Relaxed structures: Fm-3m Al(111) on P3121 AlPO4(0001)

6 cells of Al(111) on 2 of AlPO4(0001), with [1-21] along [2-1-10]; the film is strained by +0.4% and +0.4% in the plane and −0.2% along its normal. The learned potential PET-MAD placed the film on the substrate, for up to three pairs of terminations. DFT then relaxed up to 6 Å on each side of the interface, with the rest of the substrate held and the rest of the film rigid, and the same atoms of each slab alone.

The interface (48 Al, 48 O and 12 P atoms), relaxed in r2SCAN+rVV10:
108
Lattice="-2.446 4.2365 0 -7.3379 -4.2365 0 0 0 48" pbc="T T F"
O -7.253 0.199 6.703
O -1.966 0.262 6.961
P -7.622 -0.267 8.026
Al -0.705 0.899 8.045
O -8.403 -1.627 8.085
O -3.708 -1.406 8.055
P -2.92 -0.179 8.116
O -6.313 -3.398 8.655
O -3.616 1.078 8.662
O -6.567 -0.412 9.15
O -1.594 -0.312 9.194
Al -6.031 -1.939 9.836
Al -3.649 2.307 9.881
O -4.549 -1.753 10.669
O -2.12 2.515 10.678
O -7.143 -2.449 11.11
O -4.676 1.803 11.182
P -1.183 1.973 11.749
P -6.07 1.966 11.762
O -6.548 0.618 12.284
O -1.656 0.618 12.284
O -8.492 -1.275 12.918
O -3.6 -1.275 12.918
Al -7.527 0 13.587
Al -2.635 0 13.587
O -6.046 -2.962 14.256
O -3.6 1.275 14.256
O -6.548 -0.618 14.889
O -1.656 -0.618 14.889
P -6.019 -1.952 15.401
P -3.573 2.284 15.401
O -4.599 -1.743 15.912
O -2.153 2.494 15.912
O -6.88 -2.48 16.545
O -4.434 1.756 16.545
Al -6.021 1.955 17.214
Al -1.129 1.955 17.214
O -6.642 0.482 17.884
O -1.75 0.481 17.884
O -8.421 -1.125 18.517
O -3.529 -1.125 18.517
P -7.529 0 19.028
P -2.638 0 19.028
O -5.975 -3.111 19.54
O -3.529 1.125 19.54
O -6.642 -0.482 20.173
O -1.75 -0.481 20.173
Al -6.021 -1.955 20.842
Al -3.575 2.282 20.842
O -4.434 -1.756 21.511
O -1.988 2.48 21.511
O -7.045 -2.494 22.145
O -4.599 1.743 22.145
P -1.128 1.943 22.655
P -6.015 1.986 22.673
O -1.621 0.586 23.152
O -6.554 0.671 23.244
O -8.508 -1.278 23.793
O -3.59 -1.205 23.789
Al -7.615 0.032 24.475
Al -2.598 0.041 24.489
O -6.286 -2.998 25.07
O -3.358 1.48 25.082
O -6.699 -0.634 25.823
O -1.785 -0.595 25.889
P -6.174 -2.015 26.243
P -3.634 2.307 26.332
O -4.685 -1.878 26.602
O -4.632 1.503 27.18
O -2.389 2.59 27.173
O -6.952 -2.548 27.44
Al -6.21 1.621 27.91
Al -2.12 2.852 28.944
Al -6.913 -2.699 29.245
Al -7.102 0.028 29.827
Al -1.921 0.183 29.921
Al -4.509 -1.143 29.977
Al -4.343 1.648 30.072
Al -5.267 -2.686 32.157
Al -7.697 -1.278 32.212
Al -0.318 0.158 32.203
Al -2.782 -1.231 32.262
Al -5.267 0.179 32.253
Al -2.747 1.597 32.28
Al -6.064 -1.229 34.533
Al -8.51 0.183 34.533
Al -3.618 0.183 34.533
Al -6.064 1.595 34.533
Al -1.172 1.595 34.533
Al -3.618 3.007 34.533
Al -6.88 -2.642 36.826
Al -4.434 -1.229 36.826
Al -6.88 0.183 36.826
Al -1.988 0.183 36.826
Al -4.434 1.595 36.826
Al -1.988 3.007 36.826
Al -5.244 -2.646 39.115
Al -7.69 -1.234 39.115
Al -2.798 -1.234 39.115
Al -5.244 0.178 39.115
Al -0.352 0.178 39.115
Al -2.798 1.591 39.115
Al -6.058 -1.24 41.428
Al -8.504 0.173 41.428
Al -3.612 0.173 41.428
Al -6.058 1.585 41.428
Al -1.166 1.585 41.428
Al -3.612 2.997 41.428

The slab of P3121 AlPO4(0001) alone (12 Al, 48 O and 12 P atoms), relaxed in r2SCAN+rVV10:
72
Lattice="-2.446 4.2365 0 -7.3379 -4.2365 0 0 0 34.56" pbc="T T F"
O -7.253 0.199 6.767
O -1.966 0.262 7.025
O -8.403 -1.627 8.149
O -3.708 -1.406 8.12
P -7.622 -0.267 8.091
Al -0.705 0.899 8.109
P -2.92 -0.179 8.18
O -6.313 -3.398 8.719
O -3.616 1.078 8.726
O -6.567 -0.412 9.214
O -1.594 -0.312 9.258
Al -6.031 -1.939 9.901
Al -3.649 2.307 9.945
O -4.549 -1.753 10.734
O -2.12 2.515 10.742
O -7.143 -2.449 11.174
O -4.676 1.803 11.246
P -6.07 1.966 11.826
P -1.183 1.973 11.814
O -6.548 0.618 12.348
O -1.656 0.618 12.348
O -8.492 -1.275 12.982
O -3.6 -1.275 12.982
Al -7.527 0 13.651
Al -2.635 0 13.651
O -6.046 -2.962 14.32
O -3.6 1.275 14.32
O -6.548 -0.618 14.953
O -1.656 -0.618 14.953
P -6.019 -1.952 15.465
P -3.573 2.284 15.465
O -4.599 -1.743 15.976
O -2.153 2.494 15.976
O -6.88 -2.48 16.61
O -4.434 1.756 16.61
Al -6.021 1.955 17.279
Al -1.129 1.955 17.279
O -6.642 0.482 17.948
O -1.75 0.481 17.948
O -8.421 -1.125 18.581
O -3.529 -1.125 18.581
P -7.529 0 19.092
P -2.638 0 19.092
O -5.975 -3.111 19.604
O -3.529 1.125 19.604
O -6.642 -0.482 20.237
O -1.75 -0.481 20.237
Al -6.021 -1.955 20.906
Al -3.575 2.282 20.906
O -4.434 -1.756 21.575
O -1.988 2.48 21.575
O -7.045 -2.494 22.209
O -4.599 1.743 22.209
P -8.45 -2.228 22.732
P -6.007 2.018 22.745
O -1.663 0.723 23.326
O -6.535 0.737 23.394
O -8.435 -1.157 23.814
O -3.558 -1.13 23.81
Al -2.625 0.09 24.617
Al -7.542 0.03 24.656
O -6.152 -2.975 25.334
O -3.844 1.229 25.293
O -1.59 -0.562 25.841
O -6.146 -0.459 25.85
O -4.181 -2.001 26.399
Al -5.331 1.064 26.448
P -3.296 2.441 26.38
O -1.839 2.505 26.429
P -5.75 -2.003 26.469
O -4.154 1.828 27.531
O -6.325 -2.106 27.794

The strained slab of Fm-3m Al(111) alone (36 Al atoms), relaxed in r2SCAN+rVV10:
36
Lattice="-2.446 4.2365 0 -7.3379 -4.2365 0 0 0 25.6" pbc="T T F"
Al -6.831 -2.695 7.041
Al -4.385 -1.283 7.041
Al -6.831 0.129 7.041
Al -1.939 0.129 7.041
Al -4.385 1.541 7.041
Al -1.939 2.953 7.041
Al -5.21 -2.68 9.388
Al -7.656 -1.268 9.388
Al -2.764 -1.268 9.388
Al -5.21 0.144 9.388
Al -0.318 0.144 9.388
Al -2.764 1.556 9.388
Al -6.026 -1.266 11.654
Al -8.472 0.147 11.654
Al -3.58 0.147 11.654
Al -6.026 1.559 11.654
Al -1.135 1.559 11.654
Al -3.58 2.971 11.654
Al -6.842 -2.678 13.946
Al -4.396 -1.266 13.946
Al -6.842 0.147 13.946
Al -1.95 0.147 13.946
Al -4.396 1.559 13.946
Al -1.95 2.971 13.946
Al -5.206 -2.682 16.236
Al -7.652 -1.27 16.236
Al -2.76 -1.27 16.236
Al -5.206 0.142 16.236
Al -0.314 0.142 16.236
Al -2.76 1.554 16.236
Al -6.02 -1.276 18.548
Al -8.466 0.136 18.548
Al -3.574 0.136 18.548
Al -6.02 1.548 18.548
Al -1.128 1.548 18.548
Al -3.574 2.961 18.548
